Relaxed structures from a DFT study of these cases, among others:
- the (201) surface of PtSi (Pnma)
- the (101) surface of PtSi (Pnma)
- the (011) surface of PtSi (Pnma)
- the (110) surface of PtSi (Pnma)
- the (102) surface of PtSi (Pnma)
- the (100) surface of PtSi (Pnma)
- the (001) surface of PtSi (Pnma)
- the (111) surface of PtSi (Pnma)

They can include metastable forms and reference structures, such as a clean host or a free molecule. Learned potentials proposed many of the starting structures, and made any amorphous part.

A slab (10 Pt and 8 Si atoms), relaxed in rev-vdW-DF2 with the first 4 atoms held:
18
Lattice="3.6263 0 0 0 5.6573 0 0 0 26" pbc="T T F"
Si 0.907 4.644 11.313
Pt 2.72 2.795 11.967
Pt 2.72 5.623 12.642
Si 0.907 1.815 13.296
Pt 2.72 2.617 6.227
Pt 2.721 5.357 6.581
Si 0.907 1.207 6.739
Si 2.72 3.727 8.286
Pt 0.907 0.079 9.019
Pt 0.907 2.912 9.653
Si 2.72 1.077 10.255
Si 2.722 3.905 14.354
Pt 0.905 0.083 14.955
Pt 0.91 2.907 15.59
Si 2.718 0.898 16.322
Si 0.907 4.036 17.871
Pt 2.72 2.528 18.027
Pt 2.72 5.446 18.382

A slab (10 Pt and 10 Si atoms), relaxed in rev-vdW-DF2 with the first 4 atoms held:
20
Lattice="3.6263 0 0 0 5.6573 0 0 0 28" pbc="T T F"
Pt 0.907 2.863 11.967
Si 2.72 1.013 12.622
Si 0.907 4.644 13.622
Pt 2.72 2.795 14.276
Pt 0.65 2.608 6.299
Si 2.431 1.073 6.507
Si 1.119 4.725 7.387
Pt 2.513 2.786 8.425
Pt 2.958 5.591 8.87
Si 0.773 1.805 9.651
Si 2.727 3.88 10.609
Pt 0.96 0.02 11.285
Pt 2.666 5.637 14.96
Si 0.899 1.776 15.635
Si 2.853 3.851 16.593
Pt 0.666 0.065 17.374
Pt 1.113 2.871 17.819
Si 2.507 0.931 18.857
Si 1.194 4.584 19.735
Pt 2.976 3.05 19.945

A slab (8 Pt and 10 Si atoms), relaxed in rev-vdW-DF2 with the first 4 atoms held:
18
Lattice="3.6263 0 0 0 5.6573 0 0 0 26" pbc="T T F"
Pt 0.907 2.863 11.313
Si 2.72 1.013 11.967
Si 0.907 4.644 12.967
Pt 2.72 2.795 13.622
Si 2.717 0.774 6.089
Si 0.905 4.67 6.881
Pt 2.717 2.821 7.559
Pt 2.72 0.001 8.473
Si 0.905 1.775 8.899
Si 2.719 3.792 9.945
Pt 0.907 0.043 10.692
Pt 2.72 5.614 14.242
Si 0.906 1.865 14.989
Si 2.72 3.881 16.035
Pt 0.907 5.655 16.461
Pt 0.906 2.834 17.375
Si 2.72 0.985 18.054
Si 0.906 4.881 18.845

A slab (10 Pt and 10 Si atoms), relaxed in rev-vdW-DF2 with the first 4 atoms held:
20
Lattice="3.6263 0 0 0 5.6573 0 0 0 27" pbc="T T F"
Si 2.72 3.842 11.967
Pt 0.907 0.034 12.622
Pt 0.907 2.863 13.296
Si 2.72 1.013 13.951
Si 2.728 3.895 5.955
Pt 0.896 5.653 6.846
Pt 0.919 2.891 7.26
Si 2.715 1.143 7.853
Si 0.906 4.597 8.997
Pt 2.728 2.79 9.648
Pt 2.717 5.615 10.308
Si 0.912 1.786 10.947
Si 0.903 4.615 14.971
Pt 2.722 2.787 15.61
Pt 2.715 5.62 16.271
Si 0.907 1.77 16.922
Si 2.721 3.974 18.067
Pt 0.9 0.064 18.659
Pt 0.91 2.825 19.073
Si 2.715 1.068 19.964

A slab (8 Pt and 10 Si atoms), relaxed in rev-vdW-DF2 with the first 4 atoms held:
18
Lattice="3.6263 0 0 0 5.9673 0 0 0 26" pbc="T T F"
Pt 2.72 4.138 10.678
Si 0.907 5.467 11.657
Si 2.72 2.484 12.459
Pt 0.907 1.155 13.439
Si 0.907 5.352 6.066
Si 2.721 2.485 6.813
Pt 0.908 1.135 7.748
Pt 2.721 4.794 7.8
Si 0.908 3.442 8.823
Si 2.72 0.491 9.605
Pt 0.906 1.817 10.647
Pt 2.72 4.801 13.47
Si 0.907 3.475 14.511
Si 2.721 0.459 15.294
Pt 0.908 1.81 16.316
Pt 2.719 4.119 16.368
Si 0.906 5.468 17.304
Si 2.722 2.368 18.05

A slab (10 Pt and 10 Si atoms), relaxed in rev-vdW-DF2 with the first 4 atoms held:
20
Lattice="3.6263 0 0 0 5.9673 0 0 0 27" pbc="T T F"
Si 2.72 0.5 11.657
Pt 0.907 1.829 12.637
Pt 2.72 4.138 12.705
Si 0.907 5.467 13.684
Si 2.733 0.531 6.054
Pt 0.92 1.857 6.897
Pt 2.733 4.293 7.106
Si 0.919 5.557 7.927
Si 2.723 2.451 8.715
Pt 0.906 1.093 9.827
Pt 2.717 4.761 9.94
Si 0.905 3.417 10.795
Si 2.74 2.55 14.546
Pt 0.936 1.206 15.402
Pt 2.738 4.874 15.514
Si 0.906 3.516 16.625
Si 2.685 0.411 17.414
Pt 0.868 1.675 18.236
Pt 2.677 4.112 18.444
Si 0.866 5.437 19.288

A slab (12 Pt and 10 Si atoms), relaxed in rev-vdW-DF2 with the first 4 atoms held:
22
Lattice="3.6263 0 0 0 5.9673 0 0 0 28" pbc="T T F"
Pt 2.72 4.813 11.725
Si 0.907 3.483 12.705
Si 2.72 0.5 13.506
Pt 0.907 1.829 14.486
Pt 2.723 4.52 6.189
Pt 0.909 0.786 6.25
Si 0.91 3.13 6.697
Si 2.722 0.472 7.723
Pt 0.908 1.951 8.905
Pt 2.72 4.246 8.957
Si 0.907 5.546 9.821
Si 2.72 2.5 10.647
Pt 0.907 1.158 11.671
Pt 2.721 4.142 14.541
Si 0.908 5.484 15.564
Si 2.722 2.562 16.391
Pt 0.909 1.262 17.254
Pt 2.723 4.934 17.307
Si 0.912 3.454 18.488
Si 2.726 0.142 19.516
Pt 0.913 1.533 20.021
Pt 2.725 3.766 19.961

A slab (12 Pt and 16 Si atoms), relaxed in rev-vdW-DF2 with the first 6 atoms held:
28
Lattice="3.6263 0 0 0 8.2227 0 0 0 28" pbc="T T F"
Si 0.907 3.583 12.264
Pt 0.907 1.157 12.419
Pt 2.72 5.222 12.468
Pt 0.907 6.944 14.007
Pt 2.72 2.786 14.057
Si 2.72 0.36 14.211
Si 2.713 7.945 6.056
Si 2.718 5.677 6.918
Si 0.902 2.556 7.507
Si 0.899 7.488 7.798
Pt 2.714 1.03 8.328
Pt 0.905 5.016 8.326
Pt 0.902 2.62 9.965
Pt 2.724 6.718 9.969
Si 2.717 4.256 10.104
Si 2.719 0.863 10.75
Si 0.909 6.98 11.55
Si 2.717 5.186 14.925
Si 0.907 3.081 15.725
Si 0.91 7.911 16.371
Pt 2.724 1.324 16.51
Pt 0.902 5.449 16.506
Pt 0.912 2.914 18.148
Pt 2.721 7.15 18.15
Si 2.727 4.678 18.676
Si 2.725 1.388 18.968
Si 0.909 6.49 19.557
Si 0.913 4.222 20.419

A slab (12 Pt and 14 Si atoms), relaxed in rev-vdW-DF2 with the first 6 atoms held:
26
Lattice="3.6263 0 0 0 8.2227 0 0 0 27" pbc="T T F"
Si 0.907 3.583 11.576
Pt 0.907 1.157 11.731
Pt 2.72 5.222 11.78
Pt 0.907 6.944 13.319
Pt 2.72 2.786 13.369
Si 2.72 0.36 13.523
Si 2.722 4.155 6.372
Si 0.904 2.135 6.595
Si 0.904 7.43 7.391
Pt 0.909 5.099 7.633
Pt 2.717 0.764 7.705
Pt 0.904 2.624 9.165
Si 2.718 4.243 9.361
Pt 2.721 6.677 9.35
Si 2.72 0.882 10.092
Si 0.907 6.982 10.905
Si 2.719 5.184 14.195
Si 0.906 3.061 15.008
Pt 0.906 5.488 15.749
Si 0.906 7.923 15.739
Pt 2.719 1.319 15.934
Pt 0.906 3.179 17.395
Pt 2.72 7.066 17.466
Si 2.719 4.736 17.709
Si 2.719 1.808 18.505
Si 0.907 8.011 18.727

A slab (16 Pt and 16 Si atoms), relaxed in rev-vdW-DF2 with the first 8 atoms held:
32
Lattice="3.6263 0 0 0 8.2227 0 0 0 29" pbc="T T F"
Pt 0.907 2.614 12.537
Pt 2.72 6.678 12.586
Si 2.72 4.252 12.74
Si 2.72 0.866 13.428
Si 0.907 6.969 14.211
Si 0.907 3.583 14.899
Pt 0.907 1.157 15.053
Pt 2.72 5.222 15.103
Si 0.904 6.375 6.113
Si 0.908 2.993 6.564
Pt 2.72 4.686 6.877
Pt 0.908 0.573 6.975
Pt 2.717 2.34 8.53
Si 2.721 8.112 8.458
Pt 0.908 6.404 8.564
Si 2.719 4.715 9.292
Si 0.905 2.611 10.108
Si 0.907 7.459 10.798
Pt 2.721 0.868 10.998
Pt 0.906 5.01 10.993
Pt 2.72 2.826 16.646
Pt 0.907 6.968 16.641
Si 2.72 0.377 16.841
Si 2.719 5.225 17.532
Si 0.907 3.121 18.347
Pt 2.72 1.432 19.075
Pt 0.906 5.496 19.109
Si 0.907 7.946 19.181
Pt 2.719 7.263 20.664
Pt 0.907 3.15 20.762
Si 2.72 4.843 21.075
Si 2.72 1.46 21.526

A slab (16 Pt and 14 Si atoms), relaxed in rev-vdW-DF2 with the first 8 atoms held:
30
Lattice="3.6263 0 0 0 8.2227 0 0 0 28" pbc="T T F"
Pt 0.907 2.614 11.849
Pt 2.72 6.678 11.898
Si 2.72 4.252 12.052
Si 2.72 0.866 12.74
Si 0.907 6.969 13.523
Si 0.907 3.583 14.211
Pt 0.907 1.157 14.366
Pt 2.72 5.222 14.415
Si 0.913 3.196 5.889
Pt 2.726 4.629 6.3
Pt 0.907 0.866 6.398
Si 2.72 8.07 7.609
Pt 0.908 6.517 7.755
Pt 2.718 2.318 7.967
Si 2.719 4.778 8.627
Si 0.905 2.65 9.456
Si 0.908 7.47 10.002
Pt 2.721 0.811 10.328
Pt 0.905 5.057 10.279
Pt 0.908 7.024 15.935
Pt 2.719 2.779 15.984
Si 2.721 0.365 16.261
Si 2.719 5.187 16.808
Si 0.906 3.057 17.637
Pt 0.906 5.518 18.297
Pt 2.722 1.319 18.507
Si 0.908 7.988 18.655
Pt 2.721 6.97 19.866
Pt 0.912 3.206 19.963
Si 2.725 4.639 20.374

A slab (16 Pt and 12 Si atoms), relaxed in rev-vdW-DF2 with the first 8 atoms held:
28
Lattice="3.6263 0 0 0 8.2227 0 0 0 27" pbc="T T F"
Pt 0.907 2.614 11.694
Pt 2.72 6.678 11.743
Si 2.72 4.252 11.898
Si 2.72 0.866 12.586
Si 0.907 6.969 13.369
Si 0.907 3.583 14.057
Pt 0.907 1.157 14.211
Pt 2.72 5.222 14.26
Pt 0.906 0.845 6.377
Pt 2.721 4.784 6.359
Si 2.719 8.091 7.507
Pt 0.908 6.458 7.615
Pt 2.72 2.416 7.772
Si 2.719 4.693 8.595
Si 0.907 2.615 9.269
Si 0.906 7.461 9.816
Pt 2.72 0.82 10.148
Pt 0.906 5.051 10.165
Pt 2.721 2.785 15.789
Pt 0.906 7.016 15.807
Si 2.719 0.375 16.139
Si 2.719 5.221 16.686
Si 0.907 3.143 17.36
Pt 0.906 5.42 18.182
Pt 2.715 1.377 18.34
Si 0.904 7.967 18.448
Pt 0.902 3.052 19.595
Pt 2.718 6.991 19.579

A slab (16 Pt and 16 Si atoms), relaxed in rev-vdW-DF2 with the first 6 atoms held:
32
Lattice="3.6263 0 0 0 8.2227 0 0 0 28" pbc="T T F"
Si 0.907 7.476 12.468
Pt 0.907 5.049 12.622
Pt 2.72 0.891 12.672
Pt 0.907 2.614 14.211
Pt 2.72 6.678 14.26
Si 2.72 4.252 14.415
Si 2.855 3.868 5.982
Pt 1.066 2.313 6.107
Pt 2.753 6.286 6.224
Si 2.731 0.462 6.716
Si 0.938 6.582 7.654
Si 0.949 3.13 8.303
Pt 0.857 0.713 8.561
Pt 2.773 4.683 8.619
Pt 0.954 6.477 10.109
Pt 2.671 2.334 10.211
Si 2.744 8.13 10.245
Si 2.724 4.75 11.002
Si 0.876 2.633 11.792
Si 2.752 0.872 15.091
Si 0.901 6.978 15.881
Si 0.88 3.598 16.638
Pt 0.958 1.171 16.671
Pt 2.669 5.251 16.773
Pt 2.773 2.793 18.323
Pt 0.851 7.045 18.263
Si 2.675 0.376 18.58
Si 2.686 5.146 19.228
Si 0.895 3.044 20.166
Pt 0.871 5.442 20.659
Pt 2.55 1.191 20.777
Si 0.764 7.86 20.901

A slab (16 Pt and 16 Si atoms), relaxed in rev-vdW-DF2 with the first 8 atoms held:
32
Lattice="5.6573 0 0 0 5.9673 0 0 0 26" pbc="T T F"
Si 3.842 0.5 11.44
Si 1.013 2.484 11.44
Pt 2.795 4.138 11.44
Pt 5.623 4.813 11.44
Pt 0.034 1.155 13.253
Pt 2.863 1.829 13.253
Si 4.644 3.483 13.253
Si 1.815 5.467 13.253
Si 4.637 3.371 5.991
Si 1.809 5.58 5.992
Pt 5.61 1.173 6.215
Pt 2.781 1.811 6.216
Si 3.885 0.488 7.809
Si 1.056 2.496 7.808
Pt 2.812 4.198 7.82
Pt 5.64 4.753 7.818
Pt 0.032 1.155 9.645
Pt 2.861 1.829 9.647
Si 4.641 3.481 9.616
Si 1.812 5.47 9.617
Pt 2.797 4.138 15.046
Pt 5.625 4.813 15.047
Si 3.845 0.497 15.075
Si 1.016 2.487 15.076
Pt 0.016 1.216 16.874
Pt 2.845 1.768 16.872
Si 4.6 3.472 16.884
Si 1.772 5.48 16.884
Pt 2.875 4.155 18.478
Pt 0.046 4.797 18.477
Si 3.846 0.388 18.702
Si 1.018 2.597 18.701

A slab (20 Pt and 16 Si atoms), relaxed in rev-vdW-DF2 with the first 8 atoms held:
36
Lattice="5.6573 0 0 0 6.9827 0 0 0 26" pbc="T T F"
Si 3.842 2.549 11.339
Si 4.644 6.04 11.339
Pt 5.623 1.135 12.198
Pt 2.863 4.626 12.198
Pt 2.795 0.558 12.548
Pt 0.034 4.05 12.548
Si 1.815 2.636 13.407
Si 1.013 6.127 13.407
Pt 2.816 0.918 6.216
Pt 0.012 4.409 6.215
Pt 5.559 0.463 6.509
Pt 2.927 3.955 6.509
Si 1.066 2.444 6.928
Si 1.763 5.936 6.927
Si 3.892 0.765 8.251
Si 4.593 4.257 8.251
Pt 2.84 2.802 9.22
Pt 5.646 6.293 9.219
Pt 0.03 2.246 9.331
Pt 2.799 5.737 9.332
Si 1.807 0.791 10.274
Si 1.021 4.282 10.274
Si 4.635 0.903 14.472
Si 3.85 4.394 14.472
Pt 5.627 2.94 15.414
Pt 2.858 6.43 15.415
Pt 2.817 2.383 15.527
Pt 0.011 5.875 15.527
Si 1.063 0.929 16.495
Si 1.765 4.42 16.496
Si 4.592 2.74 17.819
Si 3.894 6.232 17.82
Pt 2.73 1.231 18.236
Pt 0.098 4.722 18.237
Pt 5.645 0.775 18.53
Pt 2.841 4.266 18.531

A slab (16 Pt and 16 Si atoms), relaxed in rev-vdW-DF2 with the first 8 atoms held:
32
Lattice="5.6573 0 0 0 6.9827 0 0 0 26" pbc="T T F"
Si 3.842 2.549 10.988
Si 4.644 6.04 10.988
Pt 5.623 1.135 11.848
Pt 2.863 4.626 11.848
Pt 2.795 0.558 12.198
Pt 0.034 4.05 12.198
Si 1.815 2.636 13.057
Si 1.013 6.127 13.057
Pt 0.154 0.684 6.326
Pt 2.672 4.174 6.326
Si 0.76 2.871 6.772
Si 2.062 6.359 6.776
Si 3.872 0.805 7.718
Si 4.611 4.297 7.718
Pt 2.871 2.807 8.809
Pt 5.614 6.298 8.808
Pt 0.033 2.301 9.187
Pt 2.795 5.793 9.188
Si 1.804 0.855 9.943
Si 1.024 4.346 9.942
Si 4.633 0.838 14.103
Si 3.852 4.33 14.103
Pt 5.624 2.883 14.857
Pt 2.862 6.375 14.858
Pt 2.786 2.378 15.238
Pt 0.043 5.869 15.237
Si 1.044 0.888 16.328
Si 1.783 4.379 16.327
Si 4.891 2.317 17.269
Si 3.589 5.805 17.273
Pt 2.984 1.009 17.719
Pt 5.501 4.502 17.72

A slab (16 Pt and 20 Si atoms), relaxed in rev-vdW-DF2 with the first 8 atoms held:
36
Lattice="5.6573 0 0 0 6.9827 0 0 0 27" pbc="T T F"
Pt 0.034 2.167 11.339
Pt 2.795 5.658 11.339
Si 1.815 0.753 12.198
Si 1.013 4.244 12.198
Si 3.842 2.549 13.228
Si 4.644 6.04 13.228
Pt 5.623 1.135 14.087
Pt 2.863 4.626 14.087
Si 1.603 2.121 6.092
Si 1.733 4.526 6.068
Si 3.678 5.741 6.913
Si 4.958 2.251 6.989
Pt 3.013 0.954 7.665
Pt 5.569 4.525 7.744
Pt 2.787 3.805 8.33
Pt 0.115 0.395 8.42
Si 1.915 5.965 9.041
Si 0.991 2.478 9.121
Si 3.889 0.665 10.044
Si 4.621 4.178 10.063
Pt 2.867 2.707 10.983
Pt 5.634 6.202 11.033
Pt 2.79 0.594 14.443
Pt 0.024 4.083 14.393
Si 1.768 2.637 15.382
Si 1.036 6.106 15.364
Si 4.666 0.824 16.305
Si 3.741 4.319 16.385
Pt 5.541 2.907 17.006
Pt 2.871 6.48 17.097
Pt 0.089 5.76 17.683
Pt 2.643 2.347 17.761
Si 0.699 1.051 18.436
Si 1.98 4.543 18.513
Si 4.054 1.18 19.334
Si 3.925 5.759 19.359

A slab (20 Pt and 20 Si atoms), relaxed in rev-vdW-DF2 with the first 8 atoms held:
40
Lattice="5.6573 0 0 0 6.9827 0 0 0 28" pbc="T T F"
Si 3.842 0.665 12.198
Si 4.644 4.157 12.198
Pt 2.863 2.743 13.057
Pt 5.623 6.234 13.057
Pt 0.034 2.167 13.407
Pt 2.795 5.658 13.407
Si 1.815 0.753 14.267
Si 1.013 4.244 14.267
Si 4.643 0.619 6.067
Si 3.842 4.111 6.066
Pt 5.644 2.694 7.042
Pt 2.841 6.185 7.042
Pt 2.87 2.054 7.217
Pt 5.615 5.545 7.217
Si 1.016 0.63 7.944
Si 1.812 4.122 7.944
Si 4.566 2.34 9.118
Si 3.92 5.831 9.118
Pt 2.851 0.879 10.007
Pt 5.635 4.37 10.007
Pt 0.041 0.326 10.266
Pt 2.787 3.818 10.267
Si 1.028 2.382 11.153
Si 1.8 5.873 11.153
Si 3.858 2.528 15.311
Si 4.63 6.02 15.311
Pt 5.617 1.093 16.198
Pt 2.871 4.583 16.197
Pt 2.807 0.54 16.457
Pt 0.023 4.032 16.458
Si 1.739 2.57 17.346
Si 1.093 6.061 17.346
Si 4.644 0.789 18.52
Si 3.848 4.28 18.52
Pt 0.045 2.856 19.248
Pt 2.79 6.348 19.247
Pt 2.819 2.216 19.422
Pt 0.015 5.708 19.423
Si 1.017 0.799 20.398
Si 1.818 4.291 20.398

A slab (18 Pt and 16 Si atoms), relaxed in rev-vdW-DF2 with the first 6 atoms held:
34
Lattice="5.9673 0 0 0 6.7198 0 0 0 26" pbc="T T F"
Si 3.483 3.76 11.145
Si 2.484 1.075 11.577
Pt 4.813 1.957 12.143
Pt 1.829 5.26 12.106
Si 5.467 6.141 12.671
Si 0.5 3.457 13.104
Pt 4.839 5.608 6.297
Pt 1.641 2.405 6.379
Si 5.448 3.321 6.459
Si 0.471 0.514 6.914
Pt 4.205 1.477 7.585
Pt 1.192 4.903 7.684
Si 3.409 5.721 8.07
Si 2.506 3.027 8.503
Pt 4.777 3.869 9.149
Pt 1.808 0.533 9.155
Si 5.491 1.382 9.585
Si 0.503 5.384 10.042
Pt 1.17 2.892 10.603
Pt 4.162 6.297 10.597
Pt 4.154 4.324 13.645
Pt 1.179 0.919 13.651
Si 3.487 1.833 14.207
Si 2.508 5.835 14.663
Pt 1.794 3.348 15.1
Pt 4.792 6.683 15.093
Si 5.49 4.189 15.745
Si 0.426 1.496 16.178
Pt 4.176 2.313 16.564
Pt 1.221 5.739 16.664
Si 3.455 6.702 17.335
Si 2.464 3.896 17.789
Pt 4.625 4.811 17.869
Pt 1.856 1.608 17.951

A slab (16 Pt and 18 Si atoms), relaxed in rev-vdW-DF2 with the first 8 atoms held:
34
Lattice="5.9673 0 0 0 6.7198 0 0 0 26" pbc="T T F"
Si 0.5 5.414 11.012
Pt 1.155 2.878 11.541
Pt 4.138 6.295 11.577
Si 3.483 3.76 12.106
Si 2.484 1.075 12.539
Pt 4.813 1.957 13.104
Pt 1.829 5.26 13.067
Si 5.467 6.141 13.632
Si 2.94 0.456 6.309
Si 2.596 4.741 6.423
Pt 1.769 2.422 7.043
Pt 4.763 5.687 7.246
Si 5.48 3.368 7.377
Si 0.486 0.598 7.943
Pt 4.158 1.549 8.448
Pt 1.163 4.874 8.564
Si 3.408 5.676 9.148
Si 2.466 3.006 9.436
Pt 1.824 0.529 10.087
Pt 4.797 3.877 10.076
Si 5.454 1.397 10.532
Si 0.513 3.438 14.112
Pt 1.171 0.958 14.568
Pt 4.143 4.306 14.558
Si 3.502 1.828 15.208
Si 2.559 5.879 15.497
Pt 4.804 6.681 16.081
Pt 1.81 3.285 16.196
Si 5.48 4.236 16.701
Si 0.487 1.466 17.268
Pt 1.204 5.866 17.399
Pt 4.198 2.413 17.603
Si 3.371 0.094 18.22
Si 3.026 4.379 18.337

A slab (18 Pt and 18 Si atoms), relaxed in rev-vdW-DF2 with the first 6 atoms held:
36
Lattice="5.9673 0 0 0 6.7198 0 0 0 27" pbc="T T F"
Si 5.467 1.379 11.673
Si 0.5 5.414 12.106
Pt 1.155 2.878 12.634
Pt 4.138 6.295 12.671
Si 3.483 3.76 13.2
Si 2.484 1.075 13.632
Si 5.786 1.781 5.979
Pt 1.201 0.092 6.79
Pt 4.077 3.146 6.786
Si 3.375 0.891 7.161
Si 2.479 4.89 7.351
Pt 4.743 5.804 8.116
Pt 1.777 2.532 8.281
Si 5.5 3.38 8.606
Si 0.464 0.635 9.044
Pt 1.151 4.934 9.626
Pt 4.157 1.511 9.666
Si 3.453 5.705 10.113
Si 2.473 3.06 10.581
Pt 4.794 3.913 11.148
Pt 1.818 0.502 11.15
Pt 4.802 1.952 14.155
Pt 1.81 5.261 14.157
Si 5.456 6.113 14.725
Si 0.47 3.468 15.193
Pt 1.173 0.942 15.639
Pt 4.135 4.24 15.68
Si 3.448 1.819 16.261
Si 2.517 5.794 16.699
Pt 4.761 6.641 17.025
Pt 1.76 3.37 17.189
Si 5.463 4.283 17.954
Si 0.392 1.562 18.144
Pt 4.185 2.362 18.516
Pt 1.094 6.027 18.52
Si 2.802 0.673 19.327

A slab (18 Pt and 18 Si atoms), relaxed in rev-vdW-DF2 with the first 10 atoms held:
36
Lattice="6.7198 0 0 -1.9569 6.7029 0 0 0 26" pbc="T T F"
Si 3.032 3.254 10.98
Si 5.717 2.167 11.05
Pt 0.497 4.077 11.153
Si -1.306 5.715 11.436
Pt 2.878 5.373 12.205
Pt 3.914 1.438 12.544
Si 1.379 1.096 13.313
Pt -0.424 2.733 13.596
Si 1.075 4.644 13.698
Si 3.76 3.557 13.768
Si 1.135 5.008 6.199
Pt 0.156 2.909 7.108
Pt -0.956 5.529 7.409
Si 3.404 5.046 7.639
Si 4.955 1.955 8.086
Si 1.003 1 8.163
Pt 1.579 6.701 8.209
Pt 2.647 2.82 8.481
Si 0.764 4.428 8.814
Pt 4.832 4.017 9.651
Pt 5.911 0.127 9.782
Si 1.47 6.471 10.6
Pt 1.541 1.317 10.847
Pt -1.468 5.494 13.902
Si 5.322 0.339 14.149
Pt 0.881 6.684 14.967
Pt 1.96 2.794 15.098
Si -0.692 2.383 15.935
Pt 4.145 3.991 16.268
Pt 5.213 0.109 16.54
Si -0.93 5.811 16.586
Si 1.837 4.856 16.663
Si 3.388 1.764 17.11
Pt 1.028 1.283 17.34
Pt -0.084 3.902 17.641
Si 5.657 1.803 18.549

A slab (22 Pt and 20 Si atoms), relaxed in rev-vdW-DF2 with the first 8 atoms held:
42
Lattice="6.7198 0 0 -1.9569 6.7029 0 0 0 27" pbc="T T F"
Pt 5.871 0.047 11.776
Si 1.379 6.408 12.544
Pt 1.532 1.343 12.827
Si 3.032 3.254 12.93
Si 5.717 2.167 13
Pt 0.497 4.077 13.102
Si -1.306 5.715 13.385
Pt 2.878 5.373 14.154
Pt 1.995 1.371 6.405
Pt 0.922 4.081 6.708
Si 5.304 3.694 7.008
Si 0.127 0.592 7.432
Si 1.072 6.262 7.418
Pt 3.464 5.339 7.492
Pt 4.581 1.433 7.722
Si 2.727 3.044 7.896
Pt 0.018 2.667 8.963
Pt -0.843 5.458 9.037
Si 3.417 5.051 9.846
Pt 1.549 6.61 10.082
Si 4.93 1.875 10.248
Si 0.957 0.813 10.261
Pt 2.516 2.692 10.331
Si 0.67 4.352 10.657
Pt 4.824 4.005 11.497
Pt 3.925 1.415 14.432
Si 1.359 1.068 15.272
Pt -0.486 2.728 15.598
Si 3.819 3.545 15.682
Si 1.072 4.608 15.668
Pt -1.477 5.514 15.848
Si 5.332 0.37 16.083
Pt 0.915 6.665 16.892
Pt 2.011 2.754 16.966
Si 6.022 2.376 18.033
Pt 4.168 3.987 18.208
Pt 5.285 0.082 18.437
Si 1.902 4.829 18.497
Si -0.999 5.861 18.511
Si 3.445 1.727 18.921
Pt 1.106 1.34 19.221
Pt 0.034 4.05 19.524

A slab (20 Pt and 20 Si atoms), relaxed in rev-vdW-DF2 with the first 8 atoms held:
40
Lattice="6.7198 0 0 -1.9569 6.7029 0 0 0 27" pbc="T T F"
Pt 5.871 0.047 11.436
Si 1.379 6.408 12.204
Pt 1.532 1.343 12.488
Si 3.032 3.254 12.59
Si 5.717 2.167 12.66
Pt 0.497 4.077 12.762
Si -1.306 5.715 13.045
Pt 2.878 5.373 13.814
Pt 0.876 4.396 6.51
Si 5.269 3.859 6.742
Si 0.817 6.666 6.873
Si 0.353 0.555 7.134
Pt 3.448 5.508 7.205
Pt 4.421 1.604 7.36
Si 2.618 3.172 7.558
Pt 0.11 2.587 8.479
Pt -0.873 5.387 8.822
Si 3.377 5.085 9.518
Si 4.962 1.901 9.829
Pt 1.522 6.688 9.778
Si 0.973 0.822 9.94
Pt 2.486 2.752 10.056
Si 0.687 4.374 10.323
Pt 4.833 3.985 11.159
Pt 3.916 1.436 14.09
Si 1.342 1.046 14.927
Pt -0.456 2.668 15.194
Si 1.056 4.599 15.31
Si 3.787 3.519 15.421
Pt -1.449 5.435 15.472
Si 5.372 0.336 15.732
Pt 2.903 0.034 16.428
Pt 1.919 2.834 16.77
Si -0.589 2.248 17.692
Pt 4.328 3.816 17.889
Pt 3.344 6.615 18.044
Si 1.676 4.866 18.116
Si -0.746 5.457 18.377
Si 3.481 1.561 18.507
Pt 1.153 1.024 18.739

A slab (22 Pt and 24 Si atoms), relaxed in rev-vdW-DF2 with the first 10 atoms held:
46
Lattice="6.7198 0 0 -1.9569 6.7029 0 0 0 28" pbc="T T F"
Si 4.989 1.863 11.821
Si 0.954 0.776 11.891
Pt 2.454 2.687 11.993
Si 0.651 4.325 12.277
Pt 4.835 3.982 13.045
Pt 5.871 0.047 13.385
Si 1.379 6.408 14.154
Pt 1.532 1.343 14.437
Si 3.032 3.254 14.539
Si 5.717 2.167 14.609
Si 0.281 2.375 6.062
Si 0.241 5.811 6.248
Si 2.889 4.963 6.382
Pt 5.199 4.076 6.501
Pt 6.258 0.15 6.731
Si 4.411 1.733 6.823
Pt 2.113 1.212 7.488
Pt 1.151 3.95 7.856
Si 5.241 3.67 8.809
Si 0.216 0.537 9.031
Si 0.938 6.115 9.043
Pt 3.425 5.332 9.134
Pt 4.361 1.364 9.397
Si 2.573 2.975 9.521
Pt 0.105 2.608 10.334
Pt -0.809 5.379 10.624
Si 3.31 5.024 11.487
Pt 1.497 6.655 11.763
Pt 0.532 4.078 14.667
Si -1.28 5.709 14.943
Pt 2.838 5.353 15.807
Pt 3.881 1.421 16.096
Si 1.414 1.053 16.909
Pt -0.374 2.664 17.034
Pt -1.395 5.399 17.296
Si 3.77 3.491 17.399
Si 1.092 4.615 17.388
Si 5.466 0.358 17.62
Pt 2.836 0.078 18.575
Pt 1.874 2.815 18.942
Si -0.423 2.294 19.608
Pt 4.449 3.877 19.699
Pt 3.551 6.654 19.928
Si -0.859 5.766 20.049
Si 1.787 4.918 20.183
Si 3.707 1.651 20.368

A slab (22 Pt and 22 Si atoms), relaxed in rev-vdW-DF2 with the first 10 atoms held:
44
Lattice="6.7198 0 0 -1.9569 6.7029 0 0 0 27" pbc="T T F"
Si 4.989 1.863 11.538
Si 0.954 0.776 11.608
Pt 2.454 2.687 11.71
Si 0.651 4.325 11.993
Pt 4.835 3.982 12.762
Pt 5.871 0.047 13.102
Si 1.379 6.408 13.871
Pt 1.532 1.343 14.154
Si 5.717 2.167 14.326
Si 3.032 3.254 14.256
Si -0.101 5.803 6.146
Pt 5.135 3.881 6.227
Si 2.96 4.72 6.222
Pt 4.249 6.668 6.405
Si 4.467 1.596 6.532
Pt 2.142 1.153 7.262
Pt 1.098 4.053 7.532
Si 5.213 3.667 8.538
Si 0.158 0.587 8.662
Si 0.949 6.135 8.791
Pt 3.413 5.36 8.912
Pt 4.364 1.388 9.159
Si 2.516 2.964 9.189
Pt 0.108 2.628 10.031
Pt -0.8 5.397 10.343
Si 3.309 5.01 11.226
Pt 1.503 6.644 11.484
Pt 0.526 4.088 14.38
Si -1.28 5.723 14.638
Pt 2.83 5.335 15.52
Pt 3.879 1.402 15.833
Si 1.47 1.066 16.675
Pt -0.378 2.642 16.705
Pt -1.383 5.373 16.952
Si 1.08 4.597 17.073
Si 3.828 3.443 17.202
Si 5.494 0.362 17.326
Pt 0.932 6.68 18.331
Pt 1.844 2.877 18.602
Si -0.482 2.434 19.332
Pt 4.5 4.065 19.46
Pt 5.571 0.149 19.637
Si -0.93 6.014 19.642
Si 2.13 4.93 19.718
